Relaxed structures from a DFT study of interstitial Al in ZrAl (Cmcm)

They can include metastable forms and reference structures, such as a clean host or a free molecule. Learned potentials proposed many of the starting structures, and made any amorphous part.

A periodic cell (48 Al and 48 Zr atoms), relaxed in r2SCAN:
96
Lattice="-10.1082 0 8.5506 -10.1082 0 -8.5506 0 -10.9038 8.5506" pbc="T T T"
Zr -10.108 -1.738 -5.344
Al -10.108 -6.227 -3.206
Zr -11.793 -3.713 -3.207
Zr -8.424 -3.713 -3.207
Al -15.162 -0.775 -3.207
Al -11.793 -0.775 -3.207
Al -8.424 -0.775 -3.207
Al -5.054 -0.775 -3.207
Zr -11.793 -7.19 -1.069
Zr -8.424 -7.19 -1.069
Al -13.477 -4.676 -1.069
Al -10.108 -4.676 -1.069
Al -6.739 -4.676 -1.069
Zr -16.847 -1.738 -1.069
Zr -13.477 -1.738 -1.069
Zr -10.108 -1.738 -1.069
Zr -6.739 -1.738 -1.069
Zr -3.369 -1.738 -1.069
Zr -10.108 -9.165 1.069
Al -13.477 -6.227 1.069
Al -10.108 -6.227 1.069
Al -6.739 -6.227 1.069
Zr -15.162 -3.713 1.069
Zr -11.793 -3.713 1.069
Zr -8.424 -3.713 1.069
Zr -5.054 -3.713 1.069
Al -18.532 -0.775 1.069
Al -15.162 -0.775 1.069
Al -11.793 -0.775 1.069
Al -8.424 -0.775 1.069
Al -5.054 -0.775 1.069
Al -1.685 -0.775 1.069
Al -11.793 -10.128 3.206
Al -8.424 -10.128 3.206
Zr -15.162 -7.19 3.207
Zr -11.793 -7.19 3.207
Zr -8.424 -7.19 3.207
Zr -5.054 -7.19 3.206
Al -16.847 -4.676 3.207
Al -13.477 -4.676 3.207
Al -10.108 -4.676 3.207
Al -6.739 -4.676 3.207
Al -3.369 -4.676 3.207
Zr -16.847 -1.738 3.206
Zr -13.477 -1.738 3.206
Zr -10.108 -1.738 3.206
Zr -6.739 -1.738 3.207
Zr -3.369 -1.738 3.207
Zr -16.847 -9.165 5.344
Zr -13.477 -9.165 5.344
Zr -10.108 -9.165 5.344
Zr -6.739 -9.165 5.344
Zr -3.369 -9.165 5.344
Al -16.847 -6.227 5.344
Al -13.477 -6.227 5.344
Al -10.108 -6.227 5.344
Al -6.739 -6.227 5.344
Al -3.369 -6.227 5.344
Zr -15.162 -3.713 5.344
Zr -11.793 -3.713 5.344
Zr -8.424 -3.713 5.344
Zr -5.054 -3.713 5.344
Al -11.793 -0.775 5.344
Al -8.424 -0.775 5.344
Al -18.532 -10.128 7.482
Al -15.162 -10.128 7.482
Al -11.793 -10.128 7.482
Al -8.424 -10.128 7.482
Al -5.054 -10.128 7.482
Al -1.685 -10.128 7.482
Zr -15.162 -7.19 7.482
Zr -11.793 -7.19 7.482
Zr -8.424 -7.19 7.482
Zr -5.054 -7.19 7.482
Al -13.477 -4.676 7.482
Al -10.108 -4.676 7.482
Al -6.739 -4.676 7.482
Zr -10.108 -1.738 7.482
Zr -16.847 -9.165 9.62
Zr -13.477 -9.165 9.62
Zr -10.108 -9.165 9.62
Zr -6.739 -9.165 9.62
Zr -3.369 -9.165 9.62
Al -13.477 -6.227 9.62
Al -10.108 -6.227 9.62
Al -6.739 -6.227 9.62
Zr -11.793 -3.713 9.62
Zr -8.424 -3.713 9.62
Al -15.162 -10.128 11.757
Al -11.793 -10.128 11.757
Al -8.424 -10.128 11.757
Al -5.054 -10.128 11.757
Zr -11.793 -7.19 11.757
Zr -8.424 -7.19 11.757
Al -10.108 -4.676 11.757
Zr -10.108 -9.165 13.895

A periodic cell (49 Al and 48 Zr atoms), relaxed in r2SCAN:
97
Lattice="-10.1082 0 8.5506 -10.1082 0 -8.5506 0 -10.9038 8.5506" pbc="T T T"
Zr -10.158 -1.737 -5.417
Al -8.601 -0.743 -3.29
Al -4.877 -0.743 -3.291
Al -10.087 -6.23 -3.208
Zr -11.793 -3.704 -3.208
Zr -8.444 -3.715 -3.224
Al -11.793 -0.778 -3.208
Al -14.985 -0.743 -3.126
Zr -6.739 -1.629 -1.46
Zr -11.821 -7.219 -1.103
Al -13.467 -4.683 -1.069
Al -10.186 -4.72 -1.095
Al -6.739 -4.584 -1.055
Zr -10.12 -1.807 -1.124
Zr -3.358 -1.808 -1.125
Zr -16.847 -1.718 -1.136
Zr -8.431 -7.155 -1.033
Zr -13.429 -1.737 -0.999
Zr -10.145 -9.194 1.067
Al -10.21 -6.278 1.067
Al -13.465 -6.219 1.067
Al -6.74 -6.193 1.067
Zr -8.611 -3.871 1.067
Zr -4.868 -3.872 1.067
Zr -15.156 -3.724 1.067
Zr -11.803 -3.71 1.067
Al -6.739 -2.105 1.068
Al -18.485 -0.784 1.067
Al -15.21 -0.784 1.067
Al -11.722 -0.764 1.067
Al -1.757 -0.764 1.067
Al -8.717 -0.7 1.067
Al -4.76 -0.7 1.067
Zr -13.429 -1.737 3.134
Al -11.837 -10.145 3.202
Al -8.439 -10.104 3.177
Zr -15.162 -7.196 3.2
Zr -11.821 -7.219 3.238
Zr -8.431 -7.155 3.168
Zr -5.048 -7.155 3.167
Al -16.848 -4.681 3.203
Al -13.467 -4.683 3.204
Al -10.187 -4.72 3.23
Al -3.292 -4.72 3.23
Al -6.739 -4.584 3.19
Zr -10.12 -1.808 3.258
Zr -3.358 -1.808 3.259
Zr -16.847 -1.718 3.27
Zr -6.739 -1.629 3.595
Zr -6.739 -9.217 5.33
Zr -10.147 -9.14 5.307
Zr -3.331 -9.14 5.306
Al -13.5 -6.23 5.342
Al -10.088 -6.23 5.343
Al -6.739 -6.241 5.326
Al -3.392 -6.23 5.343
Zr -15.142 -3.714 5.327
Zr -11.793 -3.704 5.343
Al -11.793 -0.778 5.342
Zr -16.847 -9.217 5.354
Zr -13.439 -9.14 5.379
Al -16.847 -6.241 5.359
Zr -8.445 -3.715 5.358
Zr -5.034 -3.714 5.359
Al -8.601 -0.743 5.425
Al -8.474 -10.123 7.436
Al -5.003 -10.123 7.436
Zr -11.766 -7.219 7.447
Al -18.547 -10.104 7.509
Al -15.148 -10.104 7.509
Al -11.75 -10.145 7.483
Al -1.729 -10.145 7.483
Zr -15.156 -7.155 7.518
Zr -8.425 -7.196 7.484
Zr -5.054 -7.196 7.485
Al -13.4 -4.72 7.455
Al -10.12 -4.683 7.481
Al -6.74 -4.682 7.482
Zr -10.158 -1.737 7.551
Zr -6.739 -9.256 9.618
Zr -13.442 -9.194 9.618
Zr -16.848 -9.132 9.618
Zr -10.104 -9.111 9.617
Zr -3.374 -9.111 9.618
Al -13.377 -6.277 9.618
Al -6.74 -6.261 9.618
Al -10.121 -6.219 9.618
Zr -11.784 -3.71 9.618
Zr -8.431 -3.724 9.618
Al -15.147 -10.104 11.727
Al -11.749 -10.145 11.753
Al -8.475 -10.123 11.8
Al -5.003 -10.123 11.8
Zr -11.766 -7.219 11.788
Zr -8.425 -7.196 11.752
Al -10.12 -4.683 11.754
Zr -10.147 -9.14 13.93

A periodic cell (49 Al and 48 Zr atoms), relaxed in r2SCAN:
97
Lattice="-10.1082 0 8.5506 -10.1082 0 -8.5506 0 -10.9038 8.5506" pbc="T T T"
Zr -10.146 -1.775 -5.381
Al -8.474 -0.791 -3.252
Al -5.002 -0.791 -3.252
Al -10.119 -6.232 -3.206
Zr -11.765 -3.696 -3.24
Zr -8.424 -3.718 -3.203
Al -15.146 -0.811 -3.179
Al -11.749 -0.77 -3.204
Zr -11.783 -7.205 -1.069
Zr -8.43 -7.191 -1.069
Al -10.121 -4.696 -1.069
Al -6.738 -4.654 -1.069
Al -13.377 -4.638 -1.069
Zr -16.846 -1.782 -1.069
Zr -10.103 -1.804 -1.069
Zr -3.373 -1.804 -1.069
Zr -13.441 -1.721 -1.069
Zr -6.738 -1.657 -1.069
Zr -10.157 -9.178 0.997
Zr -15.155 -3.76 1.031
Al -18.546 -0.811 1.04
Al -15.146 -0.811 1.04
Al -13.4 -6.195 1.093
Al -10.119 -6.232 1.067
Al -6.738 -6.233 1.066
Zr -11.765 -3.696 1.101
Zr -8.424 -3.718 1.064
Zr -5.053 -3.718 1.064
Al -11.749 -0.77 1.066
Al -8.475 -0.792 1.113
Al -5.002 -0.791 1.113
Al -1.727 -0.77 1.066
Al -8.6 -10.172 3.123
Al -11.792 -10.136 3.206
Zr -15.141 -7.2 3.222
Zr -11.792 -7.21 3.206
Zr -8.444 -7.2 3.19
Zr -5.033 -7.2 3.19
Al -16.846 -4.673 3.19
Al -13.498 -4.684 3.207
Al -10.086 -4.684 3.205
Al -6.738 -4.673 3.222
Al -3.39 -4.684 3.205
Zr -13.438 -1.775 3.17
Zr -10.146 -1.775 3.242
Zr -3.33 -1.775 3.242
Zr -16.846 -1.698 3.194
Zr -6.738 -1.698 3.217
Zr -6.738 -9.285 4.954
Zr -16.846 -9.197 5.279
Zr -10.12 -9.107 5.289
Zr -3.356 -9.107 5.289
Al -16.846 -6.233 5.346
Al -13.465 -6.232 5.345
Al -10.184 -6.195 5.319
Al -3.292 -6.195 5.319
Zr -15.161 -3.718 5.348
Zr -11.819 -3.696 5.311
Al -11.836 -0.77 5.346
Zr -13.428 -9.178 5.415
Al -6.738 -6.33 5.358
Zr -8.43 -3.76 5.38
Zr -5.047 -3.76 5.38
Al -8.438 -0.811 5.372
Al -11.721 -10.151 7.481
Al -8.719 -10.216 7.481
Al -4.758 -10.215 7.481
Al -1.756 -10.151 7.481
Al -18.484 -10.131 7.481
Al -15.209 -10.131 7.481
Al -6.739 -8.814 7.481
Zr -15.155 -7.191 7.481
Zr -11.801 -7.204 7.481
Zr -8.607 -7.044 7.481
Zr -4.869 -7.045 7.481
Al -13.464 -4.696 7.481
Al -6.738 -4.721 7.481
Al -10.207 -4.638 7.481
Zr -10.143 -1.721 7.481
Zr -13.428 -9.178 9.548
Al -6.738 -6.33 9.604
Al -13.465 -6.232 9.617
Al -10.184 -6.195 9.644
Zr -8.43 -3.76 9.582
Zr -16.846 -9.196 9.684
Zr -10.12 -9.107 9.673
Zr -3.356 -9.107 9.673
Zr -11.819 -3.696 9.651
Zr -6.738 -9.285 10.009
Al -14.984 -10.172 11.674
Al -8.6 -10.172 11.839
Al -4.876 -10.172 11.839
Al -11.792 -10.136 11.756
Zr -11.792 -7.21 11.756
Zr -8.444 -7.2 11.773
Al -10.086 -4.684 11.757
Zr -10.157 -9.178 13.965

A periodic cell (49 Al and 48 Zr atoms), relaxed in r2SCAN:
97
Lattice="-10.1082 0 8.5506 -10.1082 0 -8.5506 0 -10.9038 8.5506" pbc="T T T"
Zr -10.071 -1.775 -5.302
Al -10.032 -6.194 -3.225
Zr -11.787 -3.759 -3.163
Zr -8.398 -3.696 -3.233
Al -15.179 -0.811 -3.172
Al -11.779 -0.811 -3.172
Al -8.381 -0.769 -3.198
Al -5.107 -0.791 -3.245
Zr -8.416 -7.204 -1.062
Zr -11.609 -7.044 -1.063
Al -13.479 -4.721 -1.062
Al -6.753 -4.695 -1.063
Al -10.009 -4.637 -1.062
Zr -13.479 -1.782 -1.062
Zr -6.736 -1.803 -1.062
Zr -16.884 -1.721 -1.062
Zr -10.074 -1.721 -1.063
Zr -3.371 -1.657 -1.062
Zr -15.17 -3.759 1.038
Zr -11.787 -3.759 1.038
Al -15.179 -0.811 1.047
Al -11.779 -0.811 1.047
Zr -10.097 -9.107 1.13
Al -13.479 -6.33 1.061
Al -10.033 -6.194 1.1
Al -6.751 -6.232 1.074
Zr -8.398 -3.696 1.108
Zr -5.056 -3.718 1.071
Al -18.576 -0.769 1.073
Al -8.381 -0.769 1.073
Al -5.107 -0.791 1.12
Al -1.635 -0.791 1.12
Al -8.425 -10.136 3.213
Zr -15.184 -7.2 3.229
Zr -11.774 -7.2 3.229
Zr -8.425 -7.21 3.213
Zr -5.076 -7.2 3.197
Al -16.827 -4.684 3.213
Al -13.479 -4.673 3.197
Al -10.131 -4.684 3.214
Al -6.719 -4.684 3.212
Al -3.371 -4.673 3.229
Zr -16.887 -1.774 3.177
Zr -10.071 -1.775 3.177
Zr -6.779 -1.775 3.249
Zr -13.479 -1.698 3.201
Zr -3.371 -1.697 3.225
Al -11.617 -10.171 3.295
Zr -3.37 -9.284 4.961
Zr -13.479 -9.196 5.286
Zr -6.752 -9.107 5.296
Al -6.817 -6.194 5.326
Zr -8.451 -3.696 5.318
Al -11.742 -0.791 5.306
Zr -16.898 -9.177 5.422
Zr -10.06 -9.177 5.422
Al -3.37 -6.33 5.365
Al -16.86 -6.231 5.352
Al -13.479 -6.233 5.353
Al -10.098 -6.232 5.352
Zr -5.062 -3.759 5.387
Zr -15.164 -3.718 5.355
Zr -11.793 -3.718 5.355
Al -8.468 -0.769 5.353
Al -18.604 -10.151 7.488
Al -8.353 -10.151 7.488
Al -5.351 -10.214 7.489
Al -1.39 -10.215 7.488
Al -15.116 -10.13 7.488
Al -11.841 -10.13 7.488
Al -3.37 -8.812 7.488
Zr -15.17 -7.19 7.488
Zr -11.787 -7.191 7.488
Zr -8.433 -7.204 7.488
Zr -5.239 -7.044 7.488
Al -13.479 -4.653 7.488
Al -10.096 -4.696 7.488
Al -6.84 -4.638 7.488
Zr -10.114 -1.804 7.488
Zr -16.897 -9.177 9.555
Zr -10.06 -9.177 9.555
Al -13.479 -6.232 9.624
Al -10.098 -6.232 9.624
Zr -11.793 -3.718 9.622
Zr -13.479 -9.196 9.691
Zr -6.753 -9.107 9.68
Al -6.817 -6.194 9.651
Zr -8.452 -3.696 9.658
Zr -3.371 -9.284 10.017
Al -15.341 -10.171 11.681
Al -11.617 -10.171 11.681
Zr -11.773 -7.199 11.747
Al -5.233 -10.171 11.846
Al -8.425 -10.136 11.764
Zr -8.425 -7.21 11.763
Al -10.131 -4.684 11.763
Zr -10.097 -9.107 13.847

A periodic cell (49 Al and 48 Zr atoms), relaxed in r2SCAN:
97
Lattice="-10.1082 0 8.5506 -10.1082 0 -8.5506 0 -10.9038 8.5506" pbc="T T T"
Zr -10.111 -1.724 -5.34
Zr -8.415 -3.644 -3.263
Al -15.2 -0.77 -3.257
Al -11.886 -0.768 -3.258
Al -4.944 -0.768 -3.258
Al -8.415 -0.72 -3.25
Al -10.032 -6.207 -3.186
Zr -11.733 -3.722 -3.147
Zr -11.845 -7.226 -1.207
Zr -10.16 -1.589 -1.197
Zr -6.67 -1.589 -1.197
Zr -16.843 -1.73 -1.086
Zr -13.483 -1.741 -1.082
Zr -3.347 -1.741 -1.082
Zr -8.415 -7.241 -0.987
Al -13.448 -4.682 -1.042
Al -9.936 -4.658 -0.976
Al -6.895 -4.658 -0.976
Al -8.416 -2.819 0.546
Al -10.616 -6.394 1.023
Al -6.214 -6.394 1.023
Zr -11.736 -3.657 1.018
Zr -5.095 -3.657 1.018
Al -11.776 -0.727 1.013
Al -5.054 -0.727 1.013
Al -8.415 -0.449 0.993
Zr -10.078 -9.194 1.05
Al -13.459 -6.208 1.077
Zr -15.154 -3.708 1.056
Al -18.523 -0.79 1.058
Al -15.156 -0.776 1.053
Al -1.675 -0.776 1.053
Zr -8.415 -5.058 1.631
Zr -10.034 -1.785 3.07
Zr -6.796 -1.785 3.07
Zr -13.418 -1.733 3.146
Zr -3.413 -1.734 3.146
Al -11.806 -10.148 3.178
Al -8.415 -10.131 3.184
Zr -15.16 -7.157 3.215
Al -16.825 -4.66 3.21
Al -13.477 -4.642 3.21
Al -3.354 -4.642 3.21
Zr -16.827 -1.724 3.211
Zr -11.876 -7.256 3.296
Zr -4.954 -7.255 3.296
Zr -8.415 -7.239 3.339
Al -10.464 -4.689 3.32
Al -6.366 -4.689 3.32
Zr -8.415 -3.806 5.24
Zr -16.852 -9.154 5.34
Zr -10.139 -9.157 5.307
Zr -6.691 -9.157 5.308
Zr -13.519 -9.136 5.293
Zr -3.311 -9.136 5.293
Al -13.472 -6.175 5.345
Al -3.359 -6.175 5.345
Al -11.738 -0.77 5.293
Al -8.415 -0.822 5.283
Al -16.907 -6.207 5.365
Al -10.179 -6.227 5.387
Al -6.651 -6.227 5.387
Zr -15.206 -3.722 5.404
Zr -11.843 -3.664 5.434
Zr -4.987 -3.663 5.434
Zr -15.094 -7.226 7.344
Al -11.859 -10.082 7.432
Al -4.971 -10.082 7.432
Al -8.415 -10.006 7.389
Zr -8.415 -7.12 7.446
Al -18.524 -10.16 7.455
Al -15.151 -10.14 7.461
Al -1.679 -10.14 7.461
Zr -11.814 -7.166 7.504
Zr -5.016 -7.166 7.504
Al -13.49 -4.682 7.508
Al -10.08 -4.644 7.477
Al -6.75 -4.644 7.477
Zr -10.096 -1.73 7.465
Zr -16.861 -9.194 9.6
Zr -13.47 -9.145 9.62
Zr -10.135 -9.094 9.552
Zr -6.696 -9.094 9.552
Zr -3.36 -9.145 9.62
Al -13.48 -6.208 9.627
Al -10.094 -6.193 9.613
Al -6.737 -6.192 9.613
Zr -11.784 -3.708 9.607
Zr -8.415 -3.705 9.635
Al -15.132 -10.147 11.728
Al -11.727 -10.118 11.717
Al -8.415 -10.079 11.748
Al -5.103 -10.118 11.718
Zr -8.415 -7.156 11.738
Zr -11.778 -7.157 11.765
Al -10.114 -4.66 11.761
Zr -10.086 -9.153 13.89

A periodic cell (49 Al and 48 Zr atoms), relaxed in r2SCAN:
97
Lattice="-10.1082 0 8.5506 -10.1082 0 -8.5506 0 -10.9038 8.5506" pbc="T T T"
Zr -10.116 -1.745 -5.356
Zr -11.853 -3.72 -3.267
Al -10.138 -6.21 -3.235
Zr -8.443 -3.729 -3.202
Al -11.794 -0.811 -3.202
Al -8.446 -0.793 -3.202
Al -5.049 -0.793 -3.203
Al -14.807 -0.764 -3.093
Zr -16.856 -1.647 -1.173
Zr -11.851 -7.221 -1.119
Zr -8.471 -7.2 -1.105
Al -13.532 -4.683 -1.119
Al -10.218 -4.685 -1.12
Al -6.748 -4.733 -1.112
Zr -6.747 -1.809 -1.125
Zr -13.428 -1.79 -0.979
Zr -10.065 -1.731 -1.009
Zr -3.43 -1.731 -1.009
Zr -8.492 -3.864 0.941
Zr -5.002 -3.864 0.941
Al -6.747 -6.351 0.976
Al -10.191 -6.275 1.019
Al -13.483 -6.217 1.048
Zr -10.146 -9.191 1.092
Zr -15.175 -3.723 1.052
Zr -11.816 -3.712 1.056
Al -18.52 -0.809 1.064
Al -15.191 -0.809 1.064
Al -11.781 -0.771 1.096
Al -1.714 -0.771 1.096
Al -8.267 -0.795 1.162
Al -5.228 -0.795 1.162
Al -6.747 -2.634 2.685
Zr -8.467 -7.263 3.14
Zr -5.028 -7.263 3.14
Al -6.747 -5.004 3.132
Al -8.426 -10.165 3.2
Al -11.812 -10.149 3.215
Al -14.655 -9.964 3.161
Zr -15.193 -7.163 3.188
Zr -11.802 -7.212 3.208
Al -16.855 -4.663 3.196
Al -13.488 -4.677 3.191
Al -10.108 -4.726 3.151
Al -3.387 -4.726 3.151
Zr -10.068 -1.796 3.156
Zr -3.427 -1.796 3.157
Zr -16.856 -1.748 3.223
Zr -13.487 -1.745 3.194
Zr -6.748 -0.395 3.769
Zr -8.366 -3.668 5.208
Zr -5.128 -3.668 5.208
Zr -6.747 -9.201 5.325
Al -6.747 -6.278 5.335
Al -16.856 -6.226 5.322
Al -13.465 -6.21 5.316
Al -10.06 -6.239 5.305
Al -3.435 -6.239 5.305
Zr -15.16 -3.729 5.349
Zr -11.75 -3.72 5.284
Al -11.809 -0.811 5.348
Zr -10.111 -9.2 5.353
Zr -3.384 -9.2 5.353
Zr -13.395 -9.101 5.434
Zr -16.856 -9.118 5.477
Al -8.796 -0.765 5.458
Zr -15.132 -7.2 7.445
Zr -11.751 -7.221 7.431
Al -13.385 -4.686 7.431
Al -10.071 -4.683 7.431
Al -6.747 -4.631 7.421
Al -11.799 -10.182 7.483
Al -1.696 -10.182 7.483
Al -18.62 -10.13 7.526
Al -15.091 -10.13 7.525
Al -8.364 -10.15 7.503
Al -5.13 -10.15 7.503
Zr -8.419 -7.204 7.478
Zr -5.076 -7.204 7.478
Zr -10.175 -1.79 7.572
Zr -10.177 -9.131 9.482
Zr -3.318 -9.131 9.482
Zr -16.856 -9.237 9.584
Zr -13.457 -9.191 9.643
Al -13.411 -6.275 9.57
Al -10.12 -6.217 9.599
Al -6.747 -6.197 9.593
Zr -11.787 -3.712 9.607
Zr -8.428 -3.724 9.603
Zr -6.747 -9.116 9.701
Al -8.949 -9.963 11.712
Zr -8.41 -7.163 11.738
Al -10.115 -4.677 11.741
Al -15.177 -10.164 11.751
Al -11.791 -10.149 11.765
Zr -11.8 -7.212 11.758
Zr -10.208 -9.101 13.985

A periodic cell (49 Al and 48 Zr atoms), relaxed in r2SCAN:
97
Lattice="-10.1082 0 8.5506 -10.1082 0 -8.5506 0 -10.9038 8.5506" pbc="T T T"
Zr -10.074 -1.704 -5.287
Al -11.936 -0.728 -3.297
Al -8.212 -0.728 -3.297
Al -10.074 -6.227 -3.198
Zr -11.779 -3.7 -3.23
Zr -8.368 -3.7 -3.23
Al -15.128 -0.764 -3.214
Al -5.02 -0.764 -3.214
Zr -10.074 -1.615 -1.467
Al -13.519 -4.705 -1.101
Al -6.628 -4.705 -1.101
Al -10.074 -4.57 -1.062
Zr -13.455 -1.793 -1.131
Zr -6.692 -1.793 -1.131
Zr -11.765 -7.14 -1.04
Zr -8.382 -7.14 -1.039
Zr -16.763 -1.722 -1.005
Zr -3.384 -1.722 -1.005
Zr -10.074 -9.118 1.061
Al -13.542 -6.262 1.061
Al -6.605 -6.262 1.061
Al -10.074 -6.179 1.061
Zr -11.943 -3.855 1.061
Zr -8.204 -3.855 1.061
Zr -15.136 -3.696 1.061
Zr -5.011 -3.696 1.061
Al -10.073 -2.085 1.061
Al -18.544 -0.769 1.061
Al -1.603 -0.769 1.061
Al -15.056 -0.749 1.061
Al -12.055 -0.685 1.061
Al -8.092 -0.685 1.061
Al -5.091 -0.749 1.061
Zr -16.763 -1.722 3.128
Zr -3.384 -1.722 3.128
Al -11.774 -10.089 3.171
Al -8.374 -10.089 3.171
Zr -15.155 -7.204 3.231
Zr -4.993 -7.204 3.231
Zr -11.765 -7.14 3.162
Zr -8.382 -7.14 3.162
Al -16.801 -4.668 3.197
Al -13.519 -4.705 3.224
Al -6.628 -4.705 3.224
Al -3.346 -4.668 3.197
Al -10.073 -4.57 3.184
Zr -13.455 -1.793 3.253
Zr -6.692 -1.793 3.253
Zr -10.074 -1.615 3.589
Zr -10.074 -9.202 5.325
Zr -13.482 -9.125 5.3
Zr -6.666 -9.125 5.3
Al -16.834 -6.216 5.336
Al -13.422 -6.216 5.337
Al -10.074 -6.227 5.321
Al -6.726 -6.216 5.337
Al -3.313 -6.216 5.336
Zr -15.128 -3.69 5.337
Zr -5.02 -3.69 5.337
Zr -16.774 -9.125 5.373
Zr -3.373 -9.125 5.373
Zr -11.779 -3.7 5.353
Zr -8.368 -3.7 5.353
Al -11.936 -0.728 5.419
Al -8.212 -0.728 5.419
Al -11.81 -10.109 7.43
Al -8.337 -10.108 7.43
Zr -15.101 -7.204 7.442
Zr -5.046 -7.204 7.442
Zr -10.074 -1.704 7.41
Al -18.482 -10.089 7.503
Al -15.084 -10.13 7.477
Al -5.063 -10.13 7.477
Al -1.666 -10.089 7.503
Zr -11.759 -7.181 7.479
Zr -8.388 -7.181 7.479
Al -13.454 -4.668 7.476
Al -10.074 -4.667 7.476
Al -6.693 -4.668 7.476
Zr -16.776 -9.179 9.612
Zr -10.074 -9.243 9.612
Zr -3.371 -9.179 9.612
Zr -13.439 -9.096 9.612
Zr -6.709 -9.096 9.612
Al -13.456 -6.204 9.612
Al -10.074 -6.247 9.612
Al -6.691 -6.204 9.612
Zr -11.765 -3.709 9.612
Zr -8.382 -3.709 9.612
Al -15.084 -10.13 11.747
Al -5.063 -10.13 11.747
Zr -11.759 -7.181 11.745
Zr -8.388 -7.182 11.745
Al -10.074 -4.667 11.748
Al -11.81 -10.108 11.794
Al -8.337 -10.109 11.794
Zr -10.074 -9.202 13.899
